Relaxed structures from a DFT study of Ga(NEt2)3 adsorbed on hydroxylated α-Al2O3(0001), with 15.3 bridging OH per nm²

They can include metastable forms and reference structures, such as a clean host or a free molecule. Learned potentials proposed many of the starting structures, and made any amorphous part.

The free adsorbate (C12GaH30N3), relaxed in r2SCAN+rVV10:
46
C12GaH30N3
Ga -0.127 0.013 0.126
C 1.01 0.831 3.576
C -0.315 0.861 2.819
N -0.5 -0.247 1.897
C -0.63 -1.544 2.535
C -1.38 -2.546 1.674
H 1.102 -0.07 4.184
H 1.096 1.693 4.243
H 1.849 0.853 2.876
H -0.38 1.795 2.254
H -1.143 0.869 3.544
H 0.344 -1.974 2.824
H -1.181 -1.4 3.476
H -1.471 -3.504 2.189
H -2.383 -2.176 1.45
H -0.864 -2.718 0.728
C 1.517 2.205 -1.616
C -0.001 2.24 -1.701
N -0.624 1.648 -0.531
C -1.901 2.225 -0.152
C -3.034 1.949 -1.139
H 1.97 2.632 -2.513
H 1.863 2.766 -0.747
H 1.879 1.178 -1.519
H -0.33 3.286 -1.765
H -0.32 1.768 -2.646
H -2.182 1.831 0.829
H -1.785 3.313 -0.035
H -2.791 2.324 -2.135
H -3.96 2.431 -0.816
H -3.217 0.874 -1.218
C 3.136 -1.586 -0.488
C 1.717 -2.107 -0.272
N 0.68 -1.289 -0.873
C 0.632 -1.315 -2.325
C -0.79 -1.184 -2.849
H 3.365 -1.501 -1.552
H 3.873 -2.255 -0.039
H 3.251 -0.596 -0.039
H 1.645 -3.131 -0.67
H 1.525 -2.179 0.804
H 1.261 -0.539 -2.79
H 1.049 -2.275 -2.657
H -1.406 -2.011 -2.49
H -0.806 -1.184 -3.941
H -1.246 -0.252 -2.509

A slab (Al49C12GaH51N3O84), relaxed in r2SCAN+rVV10 with the first 35 atoms held:
200
Lattice="12.5758 0 0 -6.2879 10.891 0 0 0 31" pbc="T T F"
Al 0.001 0 5
Al 8.085 1.556 5
Al 3.594 3.112 5
Al -0.897 4.668 5
Al 7.187 6.224 5
Al 2.696 7.78 5
Al -1.796 9.335 5
O 11.002 0.59 5.137
O 1.299 1.069 5.137
O 3.871 1.453 5.137
O 6.511 2.146 5.137
O 9.383 2.625 5.137
O -0.621 3.009 5.137
O 2.019 3.702 5.137
O 4.892 4.181 5.137
O 7.464 4.565 5.137
O -2.472 5.258 5.137
O 0.401 5.737 5.137
O 2.972 6.121 5.137
O 5.612 6.814 5.137
O -4.091 7.293 5.137
O -1.519 7.677 5.137
O 1.121 8.369 5.137
O 3.994 8.848 5.137
O 6.565 9.233 5.137
O -3.37 9.925 5.137
O -0.498 10.404 5.137
O 2.074 10.789 5.137
Al 5.391 1.038 6.002
Al 0.899 2.594 6.002
Al 8.984 4.149 6.002
Al 4.492 5.705 6.002
Al 0.001 7.261 6.002
Al -4.49 8.817 6.002
Al 3.594 10.373 6.002
Al 2.696 0.519 6.281
Al 10.779 2.076 6.277
Al 6.288 3.633 6.282
Al 1.799 5.188 6.279
Al -2.695 6.742 6.284
Al 5.391 8.296 6.281
Al 0.9 9.852 6.28
O 4.278 0.059 7.287
O 6.786 0.553 7.285
O 9.595 0.929 7.276
O -0.222 1.622 7.269
O 2.301 2.114 7.277
O 5.105 2.484 7.28
O 7.867 3.176 7.278
O 10.381 3.671 7.273
O 0.613 4.045 7.275
O 3.377 4.734 7.275
O 5.893 5.227 7.276
O 8.7 5.602 7.276
O -1.114 6.291 7.28
O 1.399 6.781 7.274
O 4.209 7.156 7.277
O 6.973 7.847 7.281
O -3.092 8.348 7.293
O -0.281 8.717 7.287
O 2.48 9.399 7.28
O 4.992 9.891 7.275
O -4.769 10.268 7.286
Al 12.568 -0.001 8.139
Al 8.087 1.556 8.145
Al -0.902 4.668 8.149
Al 2.698 7.771 8.15
Al 3.596 3.118 8.157
Al 7.19 6.225 8.157
Al -1.787 9.332 8.166
Al 5.393 1.036 8.609
Al 0.892 2.61 8.594
Al 8.983 4.153 8.611
Al 4.495 5.703 8.614
Al -0.001 7.253 8.614
Al -4.487 8.813 8.621
Al 3.587 10.366 8.61
O 1.079 0.966 9.422
O 8.352 0.117 9.464
O 11.178 0.466 9.463
O 3.878 1.642 9.47
O 6.695 2.034 9.469
O 9.204 2.512 9.451
O -0.624 3.227 9.453
O 2.213 3.574 9.458
O 4.704 4.068 9.454
O 7.467 4.792 9.459
O -2.285 5.14 9.462
O 0.225 5.622 9.461
O 2.976 6.34 9.461
O 5.8 6.701 9.465
O 8.303 7.185 9.467
O -1.528 7.898 9.46
O 1.316 8.251 9.453
O 3.812 8.741 9.467
O 6.572 9.457 9.47
O -3.173 9.847 9.517
O -0.705 10.31 9.517
Al 2.618 0.552 10.297
Al 10.782 2.064 10.379
Al 6.295 3.653 10.393
Al 1.817 5.166 10.385
Al -2.693 6.728 10.419
Al 5.395 8.289 10.39
Al 0.908 9.837 10.373
Al 12.552 0.004 10.717
Al 8.078 1.586 10.705
Al 3.604 3.1 10.747
Al -0.909 4.671 10.713
Al 7.173 6.24 10.736
Al 2.677 7.793 10.724
Al -1.816 9.301 10.763
O 2.503 1.92 11.533
O -0.226 8.836 11.515
O 6.895 0.468 11.6
O 9.601 1.085 11.558
O -0.41 1.542 11.592
H 0.323 2.181 11.591
O 5.154 2.75 11.606
O 7.686 3.1 11.605
O -2.041 3.542 11.596
H 8.434 3.719 11.646
O 0.634 4.183 11.563
O 3.176 4.63 11.617
O 6.023 5.126 11.584
O 8.71 5.749 11.574
O -1.305 6.183 11.609
O 1.56 6.652 11.61
H -0.564 6.811 11.601
O 4.217 7.331 11.571
O 6.771 7.771 11.617
O -2.956 8.198 11.581
H 7.539 8.368 11.629
O 2.27 9.331 11.617
O 5.153 9.778 11.621
H 3.027 9.94 11.647
O -4.74 10.478 11.579
H 5.472 1.847 11.673
H 3.944 5.225 11.66
H 5.179 0.174 11.972
O -2.016 10.702 12.049
H 1.658 0.022 12.438
H 7.266 0.193 12.446
H -1.683 3.278 12.446
H 6.274 4.765 12.437
H 1.951 6.37 12.441
H -0.018 8.895 12.448
H 5.553 9.489 12.445
H 9.749 1.323 12.474
H 2.514 1.633 12.474
H 0.786 4.452 12.469
H 8.895 6.021 12.474
H 4.384 7.571 12.482
H -2.781 8.194 12.558
H 6.121 1.637 13.649
H -0.452 7.185 13.571
H -0.001 1.948 13.836
H 4.03 2.472 13.781
H -4.786 8.956 13.791
H 8.156 0.085 14.032
H 2.431 3.109 13.979
H 8.259 7.295 13.992
Ga -2.339 10.544 14.055
N 2.572 1.014 14.163
H 8.445 1.826 14.303
N -2.777 8.69 14.285
C 3.13 2.368 14.392
C -4.181 8.302 14.424
C -0.483 7.683 14.538
H -0.024 8.673 14.463
C 6.386 1.244 14.63
C 7.891 0.949 14.654
H -5.329 10.697 14.693
C 0.297 1.823 14.879
N 5.553 0.098 14.951
C 1.39 0.764 14.996
H -2.363 6.774 14.967
C -1.915 7.777 15.043
H 0.116 7.094 15.238
H 6.212 2.08 15.333
H 0.611 2.788 15.278
H -0.579 1.502 15.448
H 8.237 0.715 15.662
C 3.454 2.763 15.827
H 3.784 3.805 15.845
H 6.773 7.964 15.807
C -4.752 8.264 15.839
H 1.655 0.65 16.06
H -1.901 8.009 16.117
H 4.254 2.15 16.234
H -4.694 9.236 16.328
C -0.551 10.532 16.33
H -0.041 9.557 16.367
H 2.589 2.68 16.488
H -4.224 7.54 16.463
H -2.592 9.853 16.676
H 6.416 0.339 16.835
C -1.819 10.436 17.178
H 4.051 0.527 17.399
H -1.6 9.939 18.127

A slab (Al49C12GaH51N3O84), relaxed in r2SCAN+rVV10 with the first 35 atoms held:
200
Lattice="12.5758 0 0 -6.2879 10.891 0 0 0 31" pbc="T T F"
Al 0.001 0 5
Al 8.085 1.556 5
Al 3.594 3.112 5
Al -0.897 4.668 5
Al 7.187 6.224 5
Al 2.696 7.78 5
Al -1.796 9.335 5
O 11.002 0.59 5.137
O 1.299 1.069 5.137
O 3.871 1.453 5.137
O 6.511 2.146 5.137
O 9.383 2.625 5.137
O -0.621 3.009 5.137
O 2.019 3.702 5.137
O 4.892 4.181 5.137
O 7.464 4.565 5.137
O -2.472 5.258 5.137
O 0.401 5.737 5.137
O 2.972 6.121 5.137
O 5.612 6.814 5.137
O -4.091 7.293 5.137
O -1.519 7.677 5.137
O 1.121 8.369 5.137
O 3.994 8.848 5.137
O 6.565 9.233 5.137
O -3.37 9.925 5.137
O -0.498 10.404 5.137
O 2.074 10.789 5.137
Al 5.391 1.038 6.002
Al 0.899 2.594 6.002
Al 8.984 4.149 6.002
Al 4.492 5.705 6.002
Al 0.001 7.261 6.002
Al -4.49 8.817 6.002
Al 3.594 10.373 6.002
Al 2.697 0.52 6.28
Al 10.779 2.075 6.278
Al 6.288 3.633 6.282
Al 1.799 5.188 6.28
Al -2.695 6.742 6.283
Al 5.391 8.297 6.281
Al 0.899 9.853 6.281
O 4.278 0.062 7.283
O 6.786 0.554 7.284
O 9.594 0.93 7.279
O -0.219 1.621 7.272
O 2.303 2.113 7.28
O 5.103 2.485 7.28
O 7.87 3.178 7.276
O 10.384 3.67 7.274
O 0.616 4.044 7.278
O 3.376 4.734 7.277
O 5.891 5.228 7.276
O 8.703 5.602 7.276
O -1.113 6.29 7.283
O 1.399 6.782 7.276
O 4.208 7.157 7.278
O 6.973 7.846 7.28
O -3.091 8.344 7.29
O -0.284 8.714 7.288
O 2.478 9.401 7.282
O 4.991 9.892 7.274
O -4.77 10.267 7.283
Al 8.084 1.56 8.149
Al -0.898 4.666 8.15
Al 6.282 10.888 8.138
Al 3.597 3.118 8.159
Al 7.19 6.223 8.154
Al 2.696 7.774 8.152
Al -1.791 9.337 8.159
Al 5.395 1.036 8.609
Al 0.897 2.603 8.6
Al 8.983 4.15 8.609
Al 4.493 5.706 8.613
Al 0 7.254 8.617
Al -4.488 8.813 8.618
Al 3.583 10.37 8.613
O 1.091 0.964 9.434
O 8.346 0.122 9.471
O 11.182 0.47 9.462
O 3.884 1.639 9.482
O 6.697 2.046 9.454
O 9.204 2.514 9.455
O -0.618 3.226 9.458
O 2.216 3.569 9.466
O 4.703 4.069 9.455
O 7.466 4.796 9.45
O -2.28 5.135 9.463
O 0.227 5.622 9.465
O 2.976 6.343 9.463
O 5.798 6.705 9.466
O 8.301 7.183 9.464
O -1.533 7.889 9.473
O 1.309 8.254 9.459
O 3.808 8.745 9.466
O 6.567 9.454 9.462
O -3.171 9.839 9.497
O -0.707 10.3 9.502
Al 2.64 0.539 10.325
Al 10.781 2.067 10.38
Al 6.296 3.661 10.38
Al 1.823 5.167 10.385
Al -2.696 6.711 10.41
Al 5.388 8.293 10.389
Al 0.901 9.852 10.391
Al 12.553 0.008 10.707
Al 8.069 1.58 10.717
Al -0.901 4.671 10.716
Al 7.171 6.249 10.733
Al 2.671 7.801 10.724
Al -1.815 9.29 10.741
Al 3.61 3.092 10.753
O -0.238 8.836 11.53
O -4.735 10.444 11.539
O 6.853 0.501 11.572
O 9.606 1.085 11.552
O -0.407 1.539 11.605
O 2.507 1.924 11.57
H 0.334 2.171 11.615
O 5.168 2.758 11.614
O 7.689 3.114 11.591
O -2.035 3.544 11.604
H 8.442 3.728 11.616
O 0.64 4.187 11.569
O 3.186 4.63 11.617
O 6.024 5.135 11.58
O 8.711 5.743 11.552
O -1.309 6.183 11.618
O 1.566 6.65 11.62
H -0.567 6.809 11.639
O 4.212 7.338 11.573
O 6.769 7.776 11.627
O -2.981 8.206 11.562
H 7.512 8.403 11.615
O 2.258 9.332 11.613
O 5.157 9.782 11.62
H 5.564 1.884 11.703
H 3.957 5.223 11.653
H 2.995 9.963 11.659
H 5.077 0.262 11.787
O -2.075 10.717 11.944
H -1.663 3.252 12.439
H 6.283 4.764 12.426
H 1.992 6.357 12.43
H 0.034 8.997 12.434
H 5.564 9.49 12.44
H -4.62 10.776 12.432
H 9.767 1.278 12.475
H 2.635 1.659 12.513
H 0.794 4.474 12.469
H 8.924 5.918 12.469
H 4.38 7.593 12.479
H -3.037 8.2 12.523
H 6.818 0.365 12.556
H -1.393 7.769 13.55
H 0.137 0.518 13.613
H 8.189 2.01 13.622
H 4.302 2.709 13.791
H 2.691 3.296 14.044
Ga -2.08 10.715 14.022
H 1.642 10.002 14.127
N 6.114 0.182 14.222
H -2.198 5.682 14.169
H -3.695 6.651 14.177
H 0.213 9.015 14.181
H -5.2 10.034 14.232
N 2.898 1.222 14.251
C 3.432 2.582 14.437
C 0.637 0.105 14.491
H 5.965 2.236 14.542
C -1.879 7.787 14.526
N -2.673 9.013 14.643
C 0.657 9.917 14.604
C 8.027 1.766 14.673
C -2.717 6.512 14.653
C 6.563 1.403 14.907
H 8.715 0.976 14.981
C 1.66 1.097 15.034
H 1.183 2.087 15.029
H 6.16 10.802 15.248
H 8.271 2.659 15.255
H -1.071 7.728 15.274
H -2.911 6.238 15.691
C 3.759 2.967 15.878
H 4.295 3.919 15.904
H -4.126 8.152 15.891
C -3.445 9.013 15.89
H -4.085 9.886 15.91
H 6.388 1.344 15.992
H 1.863 0.888 16.095
C 0.85 9.669 16.096
H 1.417 8.746 16.244
H 4.386 2.213 16.356
H 2.856 3.08 16.48
H -0.107 9.565 16.605
H 1.404 10.475 16.578
C -2.649 9.006 17.194
H -1.957 8.165 17.261
H -2.073 9.929 17.302
H -3.332 8.939 18.044

A slab (Al49C12GaH51N3O84), relaxed in r2SCAN+rVV10 with the first 35 atoms held:
200
Lattice="12.5758 0 0 -6.2879 10.891 0 0 0 31" pbc="T T F"
Al 0.001 0 5
Al 8.085 1.556 5
Al 3.594 3.112 5
Al -0.897 4.668 5
Al 7.187 6.224 5
Al 2.696 7.78 5
Al -1.796 9.335 5
O 11.002 0.59 5.137
O 1.299 1.069 5.137
O 3.871 1.453 5.137
O 6.511 2.146 5.137
O 9.383 2.625 5.137
O -0.621 3.009 5.137
O 2.019 3.702 5.137
O 4.892 4.181 5.137
O 7.464 4.565 5.137
O -2.472 5.258 5.137
O 0.401 5.737 5.137
O 2.972 6.121 5.137
O 5.612 6.814 5.137
O -4.091 7.293 5.137
O -1.519 7.677 5.137
O 1.121 8.369 5.137
O 3.994 8.848 5.137
O 6.565 9.233 5.137
O -3.37 9.925 5.137
O -0.498 10.404 5.137
O 2.074 10.789 5.137
Al 5.391 1.038 6.002
Al 0.899 2.594 6.002
Al 8.984 4.149 6.002
Al 4.492 5.705 6.002
Al 0.001 7.261 6.002
Al -4.49 8.817 6.002
Al 3.594 10.373 6.002
Al 2.697 0.519 6.281
Al 10.78 2.074 6.28
Al 6.289 3.631 6.281
Al 1.797 5.186 6.281
Al -2.694 6.743 6.281
Al 5.391 8.299 6.281
Al 0.898 9.855 6.281
O 4.275 0.067 7.28
O 6.789 0.561 7.277
O 9.6 0.933 7.278
O -0.214 1.62 7.281
O 2.297 2.117 7.278
O 5.106 2.492 7.277
O 7.869 3.178 7.281
O 10.382 3.669 7.277
O 0.614 4.045 7.28
O 3.375 4.736 7.283
O 5.889 5.228 7.278
O 8.699 5.6 7.279
O -1.114 6.287 7.28
O 1.398 6.782 7.281
O 4.205 7.155 7.282
O 6.971 7.844 7.281
O -3.09 8.337 7.279
O -0.284 8.711 7.28
O 2.478 9.402 7.279
O 4.994 9.894 7.277
O -4.772 10.267 7.279
Al 3.596 3.111 8.15
Al -0.9 4.666 8.148
Al 2.693 7.782 8.148
Al 8.086 1.555 8.154
Al 7.187 6.221 8.15
Al -1.795 9.337 8.157
Al -6.283 10.887 8.151
Al 5.389 1.042 8.613
Al 0.898 2.59 8.611
Al 8.977 4.147 8.611
Al 4.484 5.709 8.614
Al -0.001 7.263 8.609
Al -4.487 8.815 8.613
Al 3.593 10.376 8.609
O 8.364 0.129 9.456
O 11.192 0.472 9.468
O 1.119 0.96 9.465
O 3.87 1.683 9.458
O 6.695 2.042 9.466
O 9.198 2.519 9.466
O -0.624 3.222 9.462
O 2.197 3.594 9.468
O 4.701 4.081 9.467
O 7.461 4.79 9.464
O -2.29 5.138 9.466
O 0.206 5.631 9.474
O 2.96 6.35 9.476
O 5.794 6.703 9.469
O 8.301 7.186 9.469
O -1.517 7.885 9.468
O 1.304 8.264 9.47
O 3.814 8.744 9.458
O 6.569 9.453 9.464
O -3.178 9.802 9.471
O -0.686 10.3 9.46
Al 2.713 0.511 10.382
Al 10.778 2.056 10.386
Al 6.286 3.632 10.391
Al 1.781 5.185 10.389
Al -2.691 6.732 10.384
Al 5.396 8.298 10.387
Al 0.902 9.885 10.39
Al -0.008 0.017 10.723
Al 8.067 1.587 10.732
Al 3.565 3.142 10.719
Al -0.928 4.645 10.718
Al 7.167 6.244 10.721
Al 2.685 7.821 10.71
Al -1.788 9.337 10.736
O 6.921 0.477 11.581
O 9.608 1.087 11.563
O -0.414 1.539 11.629
O 2.449 1.998 11.599
H 0.337 2.157 11.635
O 5.102 2.675 11.569
O 7.661 3.109 11.631
O 10.514 3.531 11.596
O 0.619 4.237 11.582
O 3.158 4.688 11.613
O 6.034 5.12 11.603
H 3.915 5.3 11.618
O 8.706 5.767 11.574
O -1.333 6.158 11.646
H -0.495 6.637 11.635
O 1.488 6.734 11.621
O 4.205 7.327 11.57
O 6.767 7.764 11.631
O -2.912 8.203 11.62
H 7.514 8.386 11.65
O -0.242 8.995 11.614
O 2.29 9.34 11.607
O 5.151 9.778 11.611
H 3.035 9.962 11.642
O -4.756 10.428 11.569
O -2.213 10.871 11.616
H 4.843 0.576 11.652
H 8.408 3.73 11.653
H 0.192 8.183 11.889
H 7.175 0.113 12.431
H 2.856 1.713 12.42
H -1.692 3.27 12.442
H 6.403 4.845 12.445
H -2.503 7.927 12.444
H 5.543 9.492 12.439
H 9.774 1.32 12.476
H 5.283 2.891 12.483
H 0.773 4.406 12.523
H 8.854 6.055 12.475
H 1.842 6.432 12.464
H 4.362 7.596 12.475
H -4.579 10.686 12.473
H 3.197 3.61 13.674
H 1.018 2.375 13.901
H 4.621 5.756 13.89
H -0.753 7.057 13.973
H -1.976 9.16 14.106
H -0.264 9.53 14.088
H -0.944 3.206 14.232
H -1.165 4.952 14.199
H 5.78 7.043 14.249
H 3.346 2.025 14.479
C 2.94 3.038 14.568
C 1.433 2.973 14.724
N 0.772 4.283 14.679
C 5.118 6.296 14.699
C -1.051 9.059 14.677
C -0.687 4.139 14.753
C -0.735 7.589 14.929
H 3.501 7.676 15.063
H 5.746 5.586 15.243
H 3.424 3.502 15.424
Ga 1.49 5.78 15.502
H -1.551 7.158 15.536
N 0.572 7.364 15.543
C 4.085 6.936 15.627
H -1.183 9.613 15.609
H 1.182 2.432 15.652
H 10.25 3.904 16.159
C -1.247 4.076 16.17
N 3.165 5.992 16.232
H 0.897 9.304 16.287
H 4.606 7.497 16.42
C 0.908 8.266 16.64
H -0.782 3.272 16.744
H -1.064 5.019 16.694
H 4.469 4.426 16.867
H 1.934 8.052 16.945
C 3.735 5.153 17.257
H 2.096 3.736 17.36
H -1.05 8.324 17.602
C -0.006 8.13 17.855
C 2.661 4.4 18.023
H 4.298 5.791 17.957
H 0.055 7.118 18.265
H 1.959 5.098 18.486
H 0.283 8.834 18.64
H 3.096 3.78 18.808

A slab (Al49H21O84), relaxed in r2SCAN+rVV10 with the first 35 atoms held:
154
Lattice="12.5758 0 0 -6.2879 10.891 0 0 0 24" pbc="T T F"
Al 0.001 0 5
Al 8.085 1.556 5
Al 3.594 3.112 5
Al -0.897 4.668 5
Al 7.187 6.224 5
Al 2.696 7.78 5
Al -1.796 9.335 5
O 11.002 0.59 5.137
O 1.299 1.069 5.137
O 3.871 1.453 5.137
O 6.511 2.146 5.137
O 9.383 2.625 5.137
O -0.621 3.009 5.137
O 2.019 3.702 5.137
O 4.892 4.181 5.137
O 7.464 4.565 5.137
O -2.472 5.258 5.137
O 0.401 5.737 5.137
O 2.972 6.121 5.137
O 5.612 6.814 5.137
O -4.091 7.293 5.137
O -1.519 7.677 5.137
O 1.121 8.369 5.137
O 3.994 8.848 5.137
O 6.565 9.233 5.137
O -3.37 9.925 5.137
O -0.498 10.404 5.137
O 2.074 10.789 5.137
Al 5.391 1.038 6.002
Al 0.899 2.594 6.002
Al 8.984 4.149 6.002
Al 4.492 5.705 6.002
Al 0.001 7.261 6.002
Al -4.49 8.817 6.002
Al 3.594 10.373 6.002
Al 2.696 0.52 6.281
Al 10.781 2.075 6.28
Al 6.287 3.633 6.281
Al 1.798 5.187 6.281
Al -2.694 6.742 6.28
Al 5.391 8.298 6.281
Al 0.899 9.854 6.28
O 4.276 0.064 7.28
O 6.788 0.559 7.28
O 9.595 0.932 7.28
O -0.215 1.62 7.281
O 2.3 2.114 7.279
O 5.105 2.488 7.28
O 7.868 3.178 7.279
O 10.383 3.67 7.276
O 0.617 4.043 7.278
O 3.377 4.734 7.28
O 5.89 5.228 7.277
O 8.701 5.601 7.278
O -1.113 6.287 7.28
O 1.399 6.784 7.278
O 4.208 7.159 7.278
O 6.971 7.845 7.28
O -3.092 8.337 7.277
O -0.284 8.713 7.28
O 2.477 9.403 7.283
O 4.991 9.895 7.279
O -4.774 10.268 7.279
Al 8.083 1.559 8.146
Al -0.894 4.662 8.149
Al -1.798 9.333 8.146
Al 3.595 3.114 8.159
Al 7.187 6.222 8.155
Al 2.697 7.778 8.152
Al -6.286 10.889 8.151
Al 5.387 1.042 8.609
Al 0.904 2.591 8.613
Al 8.981 4.153 8.608
Al 4.49 5.709 8.614
Al 0 7.256 8.61
Al -4.497 8.814 8.611
Al 3.589 10.376 8.612
O 8.352 0.127 9.471
O 11.185 0.479 9.468
O 1.116 0.962 9.469
O 3.874 1.662 9.472
O 6.691 2.041 9.472
O 9.204 2.52 9.457
O -0.617 3.229 9.461
O 2.212 3.579 9.469
O 4.704 4.076 9.461
O 7.465 4.797 9.456
O -2.282 5.138 9.465
O 0.221 5.627 9.466
O 2.97 6.351 9.462
O 5.797 6.71 9.465
O 8.301 7.187 9.467
O -1.523 7.891 9.461
O 1.3 8.26 9.466
O 3.8 8.75 9.469
O 6.562 9.457 9.463
O -3.189 9.806 9.467
O -0.692 10.3 9.47
Al 2.7 0.511 10.39
Al 10.786 2.072 10.384
Al 6.29 3.663 10.395
Al 1.813 5.178 10.384
Al -2.693 6.722 10.386
Al 5.387 8.3 10.389
Al 0.889 9.856 10.372
Al 12.557 0.019 10.722
Al 8.075 1.599 10.706
Al 3.601 3.115 10.74
Al -0.907 4.68 10.72
Al 7.17 6.255 10.733
Al 2.664 7.81 10.727
Al -1.835 9.315 10.713
O 6.884 0.504 11.618
O 9.595 1.099 11.57
O -0.42 1.54 11.627
O 2.476 1.983 11.62
H 0.328 2.161 11.648
O 5.142 2.781 11.633
O 7.68 3.114 11.606
O -2.036 3.55 11.607
H 8.423 3.739 11.64
O 0.633 4.202 11.564
O 3.175 4.652 11.612
O 6.021 5.146 11.577
H 3.943 5.248 11.646
O 8.711 5.753 11.56
O -1.312 6.199 11.627
O 1.549 6.668 11.614
H -0.553 6.805 11.643
O 4.205 7.342 11.57
O 6.763 7.777 11.629
O -2.949 8.194 11.608
O -0.277 8.89 11.555
O 2.247 9.348 11.623
O 5.137 9.786 11.607
H 3.004 9.958 11.648
O -4.766 10.431 11.57
O -2.233 10.821 11.648
H 4.888 0.415 11.656
H 7.51 8.399 11.652
H 5.573 1.964 11.894
H 7.271 0.209 12.447
H -1.643 3.268 12.436
H 6.248 4.783 12.435
H 1.958 6.372 12.431
H -2.563 7.913 12.441
H 5.523 9.5 12.439
H 9.756 1.377 12.471
H 2.869 1.729 12.458
H 0.81 4.45 12.471
H 8.878 5.979 12.475
H 4.387 7.569 12.48
H -0.086 9.067 12.474
H -4.606 10.702 12.474

The free adsorbate (C12GaH30N3), relaxed in r2SCAN+rVV10:
46
C12GaH30N3
Ga 0.06 0.223 0.011
C -1.978 0.665 -2.484
C -2.211 1.526 -1.253
N -1.028 1.628 -0.417
C -0.94 2.85 0.363
C -1.999 2.976 1.455
H -1.181 1.091 -3.097
H -2.885 0.6 -3.088
H -1.685 -0.35 -2.209
H -3.089 1.146 -0.704
H -2.481 2.541 -1.577
H 0.052 2.897 0.822
H -1.018 3.716 -0.313
H -1.88 3.911 2.007
H -3.006 2.961 1.036
H -1.916 2.146 2.162
C 0.515 -3.091 -1.693
C 0.446 -2.601 -0.248
N -0.492 -1.509 -0.057
C -1.884 -1.895 0.084
C -2.24 -2.374 1.49
H 1.203 -3.934 -1.79
H -0.465 -3.415 -2.048
H 0.86 -2.287 -2.347
H 0.188 -3.442 0.411
H 1.444 -2.273 0.059
H -2.518 -1.04 -0.166
H -2.134 -2.68 -0.644
H -1.624 -3.225 1.788
H -3.286 -2.683 1.546
H -2.077 -1.572 2.213
C 3.399 1.147 -1.338
C 2.459 1.703 -0.271
N 1.762 0.687 0.498
C 2.613 -0.109 1.362
C 1.851 -0.704 2.535
H 4.181 0.528 -0.896
H 3.885 1.956 -1.89
H 2.843 0.531 -2.05
H 3.034 2.343 0.416
H 1.714 2.345 -0.751
H 3.136 -0.917 0.822
H 3.406 0.548 1.75
H 1.401 0.089 3.136
H 2.516 -1.289 3.172
H 1.05 -1.363 2.193
